Relaxed structures: F-43m AlP(110) on Fd-3m Ge(100)

3 cells of AlP(110) on 4 of Ge(100), with [1-10] along [011]; the film is strained by +3.6% and −2.4% in the plane and +0.4% along its normal. The learned potential PET-MAD placed the film on the substrate, for up to three pairs of terminations. DFT then relaxed up to 6 Å on each side of the interface, with the rest of the substrate held and the rest of the film rigid, and the same atoms of each slab alone.

The interface (30 Al, 64 Ge, 8 H and 30 P atoms), relaxed in r2SCAN+rVV10:
132
Lattice="4.0008 0 0 0 16.0032 0 0 0 56" pbc="T T F"
H 1.194 2.016 7.185
H 2.812 2.007 7.19
H 1.194 6.016 7.185
H 2.812 6.008 7.19
H 1.194 10.017 7.185
H 2.812 10.009 7.19
H 1.194 14.018 7.185
H 2.812 14.01 7.19
Ge 0.005 2.009 8.129
Ge 0.005 6.01 8.129
Ge 0.005 10.011 8.129
Ge 0.005 14.011 8.129
Ge 0.003 0.008 9.507
Ge 0.003 4.009 9.507
Ge 0.003 8.01 9.507
Ge 0.003 12.011 9.507
Ge 2.004 0.005 10.916
Ge 2.004 4.005 10.916
Ge 2.004 8.006 10.916
Ge 2.004 12.007 10.916
Ge 2.001 2.005 12.337
Ge 2.001 6.005 12.337
Ge 2.001 10.006 12.337
Ge 2.001 14.007 12.337
Ge 0 2 13.753
Ge 0 6.001 13.753
Ge 0 10.002 13.753
Ge 0 14.003 13.753
Ge 0 0 15.168
Ge 0 4.001 15.168
Ge 0 8.002 15.168
Ge 0 12.002 15.168
Ge 2 0 16.582
Ge 2 4.001 16.582
Ge 2 8.002 16.582
Ge 2 12.002 16.582
Ge 2 2 17.997
Ge 2 6.001 17.997
Ge 2 10.002 17.997
Ge 2 14.003 17.997
Ge 0 2 19.411
Ge 0 6.001 19.411
Ge 0 10.002 19.411
Ge 0 14.003 19.411
Ge 0 0 20.826
Ge 0 4.001 20.826
Ge 0 8.002 20.826
Ge 0 12.002 20.826
Ge 2 0 22.24
Ge 2 4.001 22.24
Ge 2 8.002 22.24
Ge 2 12.002 22.24
Ge 2 2 23.655
Ge 2 6.001 23.655
Ge 2 10.002 23.655
Ge 2 14.003 23.655
Ge 0.001 1.986 25.044
Ge 0.042 5.983 25.117
Ge 0.004 9.982 25.071
Ge 3.952 14.036 25.077
Ge 3.816 12.012 26.434
Ge 3.762 0.04 26.498
Ge 0.234 3.929 26.493
Ge 0.232 8.005 26.538
Ge 1.787 12.062 27.846
Ge 1.709 0.004 27.947
Ge 2.281 3.819 27.94
Ge 2.281 8.115 28.01
Ge 2.275 5.942 29.098
Ge 1.451 10.071 29.251
Ge 1.9 13.983 29.381
Ge 1.519 2.001 29.546
Al 0.535 3.812 31.235
Al 0.444 15.059 31.162
P 2.463 0.516 31.255
P 2.521 5.202 31.278
P 2.532 10.839 31.34
Al 0.497 9.646 31.502
Al 2.486 6.728 33.139
Al 2.401 12.329 33.142
P 0.402 13.648 33.113
P 0.484 8.023 33.166
Al 2.47 1.547 33.34
P 0.469 2.802 33.346
Al 0.458 9.511 35.094
P 2.452 10.87 35.069
Al 0.442 14.855 35.143
P 2.446 0.126 35.196
Al 0.469 4.223 35.189
P 2.47 5.503 35.153
Al 2.454 1.522 37.079
P 0.455 2.833 37.08
Al 2.454 6.857 37.079
P 0.455 8.167 37.08
Al 2.454 12.191 37.079
P 0.455 13.501 37.08
P 2.455 0.165 39.019
Al 0.454 4.189 39.018
P 2.455 5.5 39.019
Al 0.454 9.524 39.018
P 2.455 10.834 39.019
Al 0.454 14.858 39.018
Al 2.454 1.522 40.957
P 0.455 2.833 40.958
Al 2.454 6.857 40.957
P 0.455 8.167 40.958
Al 2.454 12.191 40.957
P 0.455 13.501 40.958
P 2.455 0.165 42.897
Al 0.454 4.189 42.896
P 2.455 5.5 42.897
Al 0.454 9.524 42.896
P 2.455 10.834 42.897
Al 0.454 14.858 42.896
Al 2.458 1.542 44.809
P 0.458 2.859 44.848
Al 2.458 6.876 44.809
P 0.458 8.194 44.848
Al 2.458 12.211 44.809
P 0.458 13.528 44.848
P 2.459 0.168 46.755
Al 0.46 4.194 46.844
P 2.459 5.502 46.755
Al 0.46 9.528 46.844
P 2.459 10.837 46.755
Al 0.46 14.863 46.844
Al 2.453 1.926 48.286
Al 2.453 7.26 48.286
Al 2.453 12.595 48.286
P 0.455 2.982 48.869
P 0.455 8.316 48.869
P 0.455 13.651 48.869

The strained slab of F-43m AlP(110) alone (30 Al and 30 P atoms), relaxed in r2SCAN+rVV10:
60
Lattice="4.0008 0 0 0 16.0032 0 0 0 32" pbc="T T F"
P 2.422 0.304 7.119
P 2.422 5.639 7.12
P 2.419 10.975 7.117
Al 0.419 4.582 7.704
Al 0.417 9.919 7.702
Al 0.42 15.251 7.704
Al 2.425 1.516 9.144
Al 2.424 6.853 9.145
Al 2.425 12.185 9.145
P 0.424 2.825 9.236
P 0.423 8.16 9.233
P 0.424 13.492 9.235
P 2.422 0.181 11.139
P 2.422 5.516 11.139
P 2.421 10.848 11.14
Al 0.421 4.198 11.181
Al 0.42 9.531 11.18
Al 0.421 14.867 11.181
Al 2.419 1.513 13.093
P 0.419 2.823 13.094
Al 2.419 6.847 13.093
P 0.419 8.157 13.094
Al 2.419 12.182 13.093
P 0.419 13.492 13.094
P 2.42 0.156 15.033
Al 0.418 4.18 15.032
P 2.42 5.49 15.033
Al 0.418 9.514 15.032
P 2.42 10.825 15.033
Al 0.418 14.849 15.032
Al 2.419 1.513 16.971
P 0.419 2.823 16.971
Al 2.419 6.847 16.971
P 0.419 8.157 16.971
Al 2.419 12.182 16.971
P 0.419 13.492 16.971
P 2.42 0.156 18.91
Al 0.418 4.18 18.91
P 2.42 5.49 18.91
Al 0.418 9.514 18.91
P 2.42 10.825 18.91
Al 0.418 14.849 18.91
Al 2.422 1.532 20.823
Al 2.422 6.867 20.823
Al 2.422 12.201 20.823
P 0.422 2.85 20.862
P 0.422 8.184 20.862
P 0.422 13.518 20.862
P 2.424 0.158 22.768
P 2.424 5.493 22.768
P 2.424 10.827 22.768
Al 0.424 4.184 22.858
Al 0.424 9.518 22.858
Al 0.424 14.853 22.858
Al 2.417 1.916 24.299
Al 2.417 7.251 24.299
Al 2.417 12.585 24.299
P 0.419 2.973 24.883
P 0.419 8.307 24.883
P 0.419 13.641 24.883
